Relaxed structures from a DFT study of Si on As's site at the Ga core of the 90° Shockley partial in GaAs (F-43m)

They can include metastable forms and reference structures, such as a clean host or a free molecule. Learned potentials proposed many of the starting structures, and made any amorphous part.

The defect in the dipole's cell (As287Ga288Si, net moment 1 μB), relaxed in r2SCAN:
576
Lattice="19.6274 -19.6999 0.0151 21.968 19.6999 -0.0305 0 0 16.0337" pbc="T T T"
As 20.436 -16.825 0.012
Ga 22.727 -15.995 0.014
As 15.681 -13.532 0.01
As 22.624 -13.538 0.008
Ga 18.002 -12.708 0.012
As 10.982 -10.251 0.023
As 17.968 -10.249 0.008
Ga 20.287 -9.433 0.005
As 20.322 -6.975 0.005
As 27.2 -6.987 -0.001
Ga 22.638 -6.152 0.001
Ga 29.503 -6.199 0.018
Ga 8.612 -6.102 0.028
As 15.826 -3.681 0.012
As 22.762 -3.692 -0.001
As 29.561 -3.741 0.011
As 8.533 -3.638 0.011
Ga 3.817 -2.869 0.017
Ga 18.177 -2.88 -0.004
As 18.521 -0.43 -0.001
Ga 1.114 0.417 0.023
As 35.447 2.828 0.003
As 21.136 2.87 -0.007
Ga 16.626 3.736 -0.007
Ga 23.469 3.71 -0.009
Ga 37.76 3.712 -0.012
As 30.601 6.107 0.031
As 16.696 6.176 0.001
As 23.58 6.165 -0.004
Ga 18.995 6.985 -0.005
Ga 25.911 6.981 0.001
Ga 32.939 6.964 -0.001
As 12.133 9.414 -0.013
As 19.018 9.433 0.001
As 25.949 9.442 -0.002
Ga 14.429 10.207 0.025
Ga 21.317 10.262 -0.007
Ga 28.277 10.269 0.012
As 21.28 12.718 -0.01
As 28.257 12.735 -0.005
Ga 16.687 13.465 -0.01
Ga 23.585 13.543 -0.012
As 23.476 15.999 -0.021
Ga 18.85 16.799 -0.02
As 3.459 -0.416 0.082
Ga 7.969 0.43 0.075
Ga 30.585 3.623 0.084
As 14.403 12.646 0.067
Ga 31.871 -3.014 0.215
Ga 13.958 0.613 0.211
As 32.429 -0.625 0.724
Ga 11.538 0.614 1.463
As 34.723 -0.615 1.742
Ga 12.179 -5.988 1.933
Si 12.224 -3.581 1.868
As 28.788 -0.473 1.947
Ga 24.319 0.427 1.93
As 10.954 2.96 1.912
Ga 8.7 7.016 1.947
As 16.985 -16.816 2.012
Ga 19.29 -15.984 2.016
As 19.171 -13.532 2.012
As 26.044 -13.501 1.991
Ga 14.473 -12.74 2.016
Ga 21.476 -12.713 2.01
As 14.465 -10.262 2.009
As 21.439 -10.259 2.006
As 28.305 -10.254 1.988
Ga 30.613 -9.506 2.001
Ga 9.812 -9.383 2.029
Ga 16.798 -9.429 2.013
Ga 23.739 -9.432 2.006
As 30.605 -7.079 2.007
As 16.835 -6.963 2.017
As 23.768 -6.98 2.004
As 9.84 -6.904 2.018
Ga 19.17 -6.154 2.009
Ga 26.071 -6.173 2
As 5.033 -3.667 2.028
As 19.301 -3.693 2.013
As 26.165 -3.716 1.996
Ga 35.105 -3.034 2.007
Ga 14.563 -2.859 1.971
Ga 21.635 -2.861 1.999
Ga 28.468 -2.93 2.011
As 21.964 -0.412 1.98
Ga 17.455 0.425 2.006
Ga 39.277 0.432 1.971
As 4.242 2.871 2.002
As 17.704 2.874 2
As 24.631 2.873 1.985
Ga 34.157 3.578 2.008
Ga 20.014 3.701 1.997
Ga 27.005 3.672 1.996
Ga 6.492 3.76 1.971
Ga 13.209 3.824 1.994
As 27.085 6.139 1.999
As 34.102 6.077 1.995
As 13.264 6.241 2.002
As 20.123 6.155 2
Ga 29.433 6.945 2.04
Ga 15.571 6.984 2.01
Ga 22.432 6.989 2
As 15.579 9.419 2.024
As 22.471 9.447 2
As 29.461 9.429 2.014
Ga 17.869 10.24 2.007
Ga 24.787 10.274 2
As 17.831 12.688 2.006
As 24.763 12.734 1.995
Ga 20.116 13.524 1.995
Ga 27.084 13.571 2.001
As 20.005 15.977 1.983
Ga 22.287 16.815 1.981
As 21.963 19.272 1.985
Ga 32.889 -6.301 2.114
Ga 7.364 -2.805 2.061
As 15.155 -0.433 2.064
Ga 4.668 0.423 2.064
As 31.708 2.774 2.137
As 32.853 -3.87 2.239
As 7.06 -0.342 2.199
Ga 31.032 0.4 2.452
As 11.785 -0.401 3.717
Ga 11.204 -2.836 3.877
As 38.078 -0.429 3.914
Ga 27.642 0.408 3.901
Ga 35.695 0.417 3.88
As 9.842 6.244 3.947
As 20.442 -16.825 4.018
Ga 22.733 -15.995 4.023
As 15.678 -13.543 4.015
As 22.619 -13.544 4.015
Ga 18 -12.717 4.014
Ga 24.908 -12.719 4.01
As 10.983 -10.26 4.024
As 17.971 -10.259 4.011
As 24.864 -10.273 4.008
Ga 27.158 -9.475 3.998
Ga 13.308 -9.381 4.007
Ga 20.288 -9.44 4.01
As 20.326 -6.983 4.007
As 27.157 -7.042 4.004
As 13.316 -6.903 3.968
Ga 29.465 -6.332 4.01
Ga 22.637 -6.154 4.005
Ga 15.667 -6.104 4.017
Ga 8.675 -6.005 4.019
As 29.459 -3.917 4
As 36.237 -3.767 4.031
As 22.758 -3.698 4
As 15.77 -3.634 4.007
As 8.69 -3.499 4.046
Ga 3.789 -2.88 4.019
Ga 18.143 -2.859 4.012
Ga 25.071 -2.875 3.996
As 3.455 -0.422 4.016
As 25.343 -0.421 3.97
Ga 1.136 0.421 3.994
Ga 20.846 0.421 4.007
As 28.146 2.83 4.023
As 14.289 2.881 3.971
As 21.145 2.871 3.998
As 35.417 2.859 3.996
As 7.57 2.995 3.998
Ga 16.584 3.693 4.006
Ga 23.479 3.703 3.992
Ga 37.757 3.701 3.978
Ga 9.845 3.817 3.956
As 16.68 6.145 4.012
As 23.591 6.164 3.998
Ga 12.133 7.022 4.007
Ga 18.981 6.965 4.005
Ga 25.922 6.988 4
Ga 32.941 6.95 4.008
As 12.127 9.448 4.009
As 19.01 9.416 4.006
As 25.967 9.457 4
Ga 14.437 10.196 4.037
Ga 21.308 10.253 4.004
Ga 28.299 10.301 4.009
As 21.272 12.708 4
As 28.306 12.782 4
Ga 16.688 13.483 4.018
Ga 23.575 13.533 3.996
As 23.458 15.987 3.987
Ga 18.852 16.818 3.98
As 18.488 -0.408 4.053
Ga 14.061 0.416 4.068
Ga 30.569 3.615 4.132
As 30.596 6.1 4.072
As 14.422 12.624 4.078
Ga 31.668 -3.041 4.242
Ga 8.074 0.605 4.295
As 31.152 -0.637 4.77
Ga 10.309 0.605 5.347
As 28.848 -0.62 5.76
As 34.779 -0.479 5.928
Ga 39.255 0.42 5.928
As 10.94 2.929 5.919
As 16.962 -16.826 6.016
Ga 19.274 -15.997 6.02
As 19.162 -13.542 6.021
As 26.042 -13.503 6.028
Ga 14.512 -12.702 6.02
Ga 21.469 -12.723 6.02
As 21.431 -10.267 6.017
As 28.306 -10.254 6.003
As 14.487 -10.238 6.005
Ga 30.608 -9.481 6.03
Ga 9.82 -9.389 6.027
Ga 16.816 -9.421 6.013
Ga 23.731 -9.442 6.01
As 30.602 -7.051 6.038
As 16.852 -6.962 6.003
As 23.754 -6.992 6.011
As 9.831 -6.901 6.025
Ga 19.184 -6.151 6.009
Ga 26.057 -6.201 6.009
Ga 12.184 -6.053 5.998
As 26.125 -3.754 6.009
As 4.991 -3.703 6.021
As 19.314 -3.695 6.002
As 12.223 -3.564 6.013
Ga 28.424 -3.025 5.984
Ga 21.647 -2.864 6.005
Ga 35.079 -2.942 6.018
Ga 7.298 -2.824 6.012
Ga 14.638 -2.798 6.043
As 21.971 -0.415 6.005
Ga 24.293 0.44 5.99
As 4.232 2.876 6.016
As 17.695 2.864 6.011
As 24.614 2.884 6.005
Ga 13.227 3.724 5.981
Ga 20.011 3.689 6.002
Ga 26.972 3.701 5.999
Ga 34.236 3.693 6.038
Ga 6.494 3.757 6.026
As 20.121 6.148 6.008
As 13.256 6.17 5.994
As 27.075 6.161 6.012
As 34.156 6.154 6.011
Ga 8.703 7.009 5.969
Ga 15.554 6.964 6.019
Ga 22.432 6.977 6.003
Ga 29.42 6.976 6.048
As 15.574 9.404 6.038
As 22.467 9.435 6.006
As 29.457 9.451 6.022
Ga 17.868 10.223 6.011
Ga 24.783 10.257 6.004
As 17.839 12.669 6.01
As 24.75 12.715 6
Ga 20.118 13.53 6.002
Ga 27.067 13.543 5.997
As 20.006 15.988 5.989
Ga 22.29 16.825 5.99
As 21.982 19.285 5.965
Ga 32.898 -6.289 6.092
As 6.752 -0.408 6.098
Ga 4.475 0.413 6.058
Ga 17.323 0.417 6.069
As 32.867 -3.855 6.172
As 14.939 -0.341 6.202
As 31.908 2.826 6.151
Ga 32.551 0.445 6.459
As 10.192 -0.394 7.644
Ga 10.819 -2.785 7.914
As 25.498 -0.418 7.933
Ga 27.892 0.421 7.895
Ga 35.934 0.392 7.884
Ga 9.867 3.777 7.934
As 20.431 -16.827 8.028
Ga 22.721 -15.996 8.029
As 15.683 -13.534 8.027
As 22.623 -13.539 8.025
Ga 18.004 -12.709 8.028
Ga 24.903 -12.678 8.018
As 10.982 -10.251 8.037
As 17.971 -10.25 8.022
As 24.877 -10.234 8.016
Ga 13.318 -9.416 8.013
Ga 20.289 -9.433 8.021
Ga 27.179 -9.433 8.006
As 20.324 -6.974 8.019
As 27.2 -6.986 8.015
As 13.356 -6.945 7.987
Ga 22.639 -6.151 8.017
Ga 29.503 -6.198 8.034
Ga 8.601 -6.119 8.031
Ga 15.704 -6.143 8.013
As 36.228 -3.793 8.005
As 8.503 -3.662 8.034
As 15.831 -3.686 8.006
As 22.762 -3.69 8.013
As 29.561 -3.74 8.028
Ga 3.807 -2.869 8.035
Ga 18.189 -2.873 8.013
Ga 25.08 -2.861 8.008
As 18.536 -0.427 8.011
As 38.232 -0.436 7.968
Ga 1.11 0.415 8.04
Ga 20.852 0.422 7.996
As 35.447 2.827 8.02
As 7.628 2.878 8.003
As 21.14 2.871 8.01
As 28.182 2.859 7.981
As 14.361 3.001 8.009
Ga 23.47 3.71 8.008
Ga 37.761 3.71 8.005
Ga 16.641 3.754 8.014
As 30.601 6.107 8.047
As 9.838 6.21 7.965
As 16.71 6.188 8.021
As 23.581 6.164 8.013
Ga 12.135 6.985 7.995
Ga 19.003 6.994 8.014
Ga 25.911 6.979 8.018
Ga 32.94 6.962 8.016
As 12.132 9.415 8.004
As 19.023 9.439 8.019
As 25.947 9.439 8.015
Ga 14.428 10.208 8.042
Ga 21.32 10.266 8.01
Ga 28.274 10.262 8.026
As 21.28 12.72 8.007
As 28.249 12.726 8.011
Ga 16.688 13.466 8.007
Ga 23.584 13.543 8.005
As 23.47 15.998 7.998
Ga 18.85 16.8 7.997
As 3.45 -0.417 8.098
Ga 7.906 0.395 8.078
Ga 30.585 3.623 8.101
As 14.403 12.646 8.085
Ga 31.872 -3.014 8.231
Ga 13.889 0.617 8.28
As 32.43 -0.624 8.741
Ga 11.644 0.608 9.314
As 34.724 -0.615 9.759
As 12.242 -3.571 9.869
Ga 24.324 0.429 9.947
As 10.969 2.93 9.913
As 16.986 -16.818 10.029
Ga 19.29 -15.985 10.034
As 19.172 -13.534 10.029
As 26.044 -13.506 10.006
Ga 14.475 -12.745 10.032
Ga 21.477 -12.714 10.027
As 14.469 -10.265 10.024
As 21.44 -10.259 10.023
As 28.303 -10.253 10.005
Ga 30.612 -9.504 10.017
Ga 9.821 -9.388 10.046
Ga 16.803 -9.435 10.029
Ga 23.74 -9.431 10.023
As 30.604 -7.078 10.024
As 16.843 -6.968 10.031
As 23.768 -6.979 10.02
As 9.832 -6.897 10.033
Ga 19.178 -6.155 10.026
Ga 26.071 -6.171 10.017
Ga 12.184 -6.055 9.959
As 5.026 -3.671 10.045
As 19.307 -3.694 10.029
As 26.165 -3.714 10.013
Ga 35.105 -3.034 10.024
Ga 21.642 -2.859 10.015
Ga 28.468 -2.93 10.028
Ga 14.684 -2.818 9.991
As 28.786 -0.472 9.963
As 21.971 -0.41 9.997
Ga 17.5 0.41 10.039
Ga 39.28 0.431 9.992
As 4.237 2.869 10.017
As 17.716 2.868 10.017
As 24.633 2.875 10.002
Ga 34.157 3.577 10.025
Ga 20.018 3.7 10.017
Ga 27.006 3.674 10.013
Ga 6.488 3.753 9.977
Ga 13.209 3.822 9.982
As 27.087 6.142 10.016
As 34.102 6.076 10.011
As 13.269 6.24 10.017
As 20.127 6.155 10.018
Ga 8.698 7.017 9.961
Ga 15.573 6.987 10.024
Ga 22.435 6.989 10.018
As 15.58 9.422 10.041
As 22.472 9.447 10.017
As 29.464 9.434 10.031
Ga 17.87 10.242 10.024
Ga 24.787 10.273 10.018
As 17.832 12.69 10.023
As 24.762 12.733 10.013
Ga 20.117 13.525 10.013
Ga 27.083 13.568 10.019
As 20.005 15.978 10.002
Ga 22.285 16.816 10
As 21.969 19.274 10.01
Ga 32.889 -6.301 10.131
Ga 7.351 -2.802 10.083
As 15.213 -0.404 10.066
Ga 4.651 0.421 10.086
Ga 29.436 6.948 10.057
As 7.032 -0.346 10.222
As 31.707 2.774 10.154
As 32.853 -3.87 10.256
Ga 31.031 0.401 10.468
As 11.762 -0.369 11.64
Ga 11.203 -2.766 11.933
As 38.078 -0.429 11.933
Ga 27.642 0.409 11.919
Ga 35.695 0.417 11.897
Ga 9.849 3.81 11.931
As 20.444 -16.825 12.038
Ga 22.735 -15.995 12.04
As 15.679 -13.546 12.03
As 22.62 -13.545 12.033
Ga 18.001 -12.718 12.031
Ga 24.908 -12.719 12.024
As 10.983 -10.26 12.044
As 17.973 -10.26 12.029
As 24.864 -10.273 12.024
Ga 27.158 -9.475 12.015
Ga 13.309 -9.389 12.021
Ga 20.29 -9.441 12.027
As 20.328 -6.983 12.025
As 27.156 -7.041 12.021
As 13.327 -6.903 11.998
Ga 29.465 -6.332 12.027
Ga 22.639 -6.153 12.022
Ga 15.683 -6.116 12.034
Ga 8.681 -6.005 12.048
As 29.458 -3.917 12.016
As 36.236 -3.767 12.048
As 22.76 -3.697 12.017
As 15.781 -3.649 12.041
As 8.705 -3.497 12.049
Ga 3.791 -2.879 12.039
Ga 18.16 -2.858 12.031
Ga 25.072 -2.873 12.013
As 25.343 -0.42 11.989
Ga 1.142 0.421 12.022
Ga 14.054 0.396 12.044
Ga 20.872 0.421 12.035
As 28.147 2.831 12.04
As 14.286 2.869 11.968
As 21.15 2.872 12.019
As 35.417 2.858 12.013
As 7.572 2.995 12.006
Ga 16.579 3.686 12.011
Ga 23.483 3.706 12.011
Ga 37.758 3.698 11.995
As 16.68 6.14 12.025
As 9.842 6.239 11.956
As 23.594 6.166 12.016
Ga 32.942 6.948 12.026
Ga 12.132 7.022 12.014
Ga 18.98 6.963 12.02
Ga 25.925 6.991 12.018
As 12.126 9.448 12.025
As 19.011 9.415 12.022
As 25.97 9.46 12.018
Ga 21.308 10.253 12.021
Ga 28.303 10.303 12.028
As 21.273 12.708 12.017
As 28.31 12.787 12.017
Ga 16.687 13.483 12.035
Ga 23.576 13.534 12.014
As 23.459 15.988 12.005
Ga 18.851 16.819 11.998
As 3.466 -0.421 12.052
As 18.525 -0.412 12.08
Ga 30.569 3.615 12.149
As 30.596 6.101 12.09
Ga 14.437 10.196 12.053
As 14.421 12.625 12.095
Ga 31.667 -3.041 12.259
Ga 8.069 0.605 12.303
As 31.152 -0.637 12.786
Ga 10.32 0.618 13.318
As 28.848 -0.621 13.778
As 34.777 -0.479 13.944
Ga 39.254 0.42 13.947
As 10.932 2.936 13.914
As 16.963 -16.825 14.034
Ga 19.276 -15.996 14.039
As 19.162 -13.541 14.039
As 26.044 -13.5 14.043
Ga 14.512 -12.704 14.033
Ga 21.469 -12.723 14.038
As 21.431 -10.267 14.035
As 28.307 -10.256 14.019
As 14.488 -10.242 14.019
Ga 30.608 -9.481 14.046
Ga 9.821 -9.388 14.05
Ga 16.816 -9.423 14.03
Ga 23.731 -9.443 14.027
As 16.854 -6.965 14.027
As 23.754 -6.993 14.029
As 9.835 -6.899 14.05
Ga 19.185 -6.154 14.028
Ga 26.057 -6.201 14.027
Ga 12.188 -6.057 14.029
As 26.125 -3.755 14.026
As 5.006 -3.697 14.033
As 19.317 -3.697 14.024
As 12.222 -3.571 14.024
Ga 28.423 -3.025 14.002
Ga 21.649 -2.865 14.024
Ga 35.078 -2.943 14.035
Ga 7.321 -2.826 14.04
As 21.981 -0.417 14.033
Ga 24.3 0.44 14.014
As 4.239 2.878 14.035
As 17.688 2.863 14.023
As 24.617 2.884 14.024
Ga 13.215 3.728 13.961
Ga 20.009 3.69 14.02
Ga 26.974 3.702 14.018
Ga 6.5 3.762 14.033
As 20.119 6.148 14.024
As 13.254 6.172 14.003
As 27.076 6.162 14.03
As 34.156 6.154 14.028
Ga 8.707 7.006 13.979
Ga 15.553 6.962 14.028
Ga 22.432 6.978 14.02
As 22.468 9.436 14.022
As 29.459 9.453 14.04
Ga 17.867 10.222 14.027
Ga 24.785 10.26 14.022
As 17.839 12.668 14.026
As 24.755 12.719 14.016
Ga 20.117 13.53 14.019
Ga 27.074 13.548 14.017
As 20.007 15.988 14.006
Ga 22.291 16.825 14.008
As 21.98 19.285 13.985
As 30.602 -7.052 14.055
Ga 32.897 -6.289 14.108
Ga 14.633 -2.826 14.077
As 6.797 -0.405 14.138
Ga 4.503 0.42 14.091
Ga 17.339 0.417 14.076
Ga 34.236 3.693 14.055
Ga 29.421 6.977 14.066
As 15.573 9.403 14.053
As 32.866 -3.855 14.189
As 14.942 -0.363 14.179
As 31.908 2.826 14.168
Ga 32.55 0.445 14.475
As 10.302 -0.394 15.653
Ga 27.895 0.42 15.914
Ga 35.931 0.393 15.899
Ga 9.871 3.783 15.936
Ga 24.904 -12.677 16.035
As 24.877 -10.234 16.033
Ga 13.319 -9.416 16.025
Ga 27.18 -9.435 16.022
As 13.352 -6.956 16.014
Ga 15.692 -6.139 16.031
As 36.228 -3.794 16.021
Ga 25.08 -2.862 16.025
Ga 10.892 -2.807 16.023
As 25.502 -0.42 15.954
As 38.228 -0.436 15.983
Ga 20.844 0.421 16.017
As 7.63 2.893 16.022
As 28.183 2.858 15.999
As 14.312 3.009 16.02
As 9.841 6.213 15.98
Ga 12.137 6.985 16.008
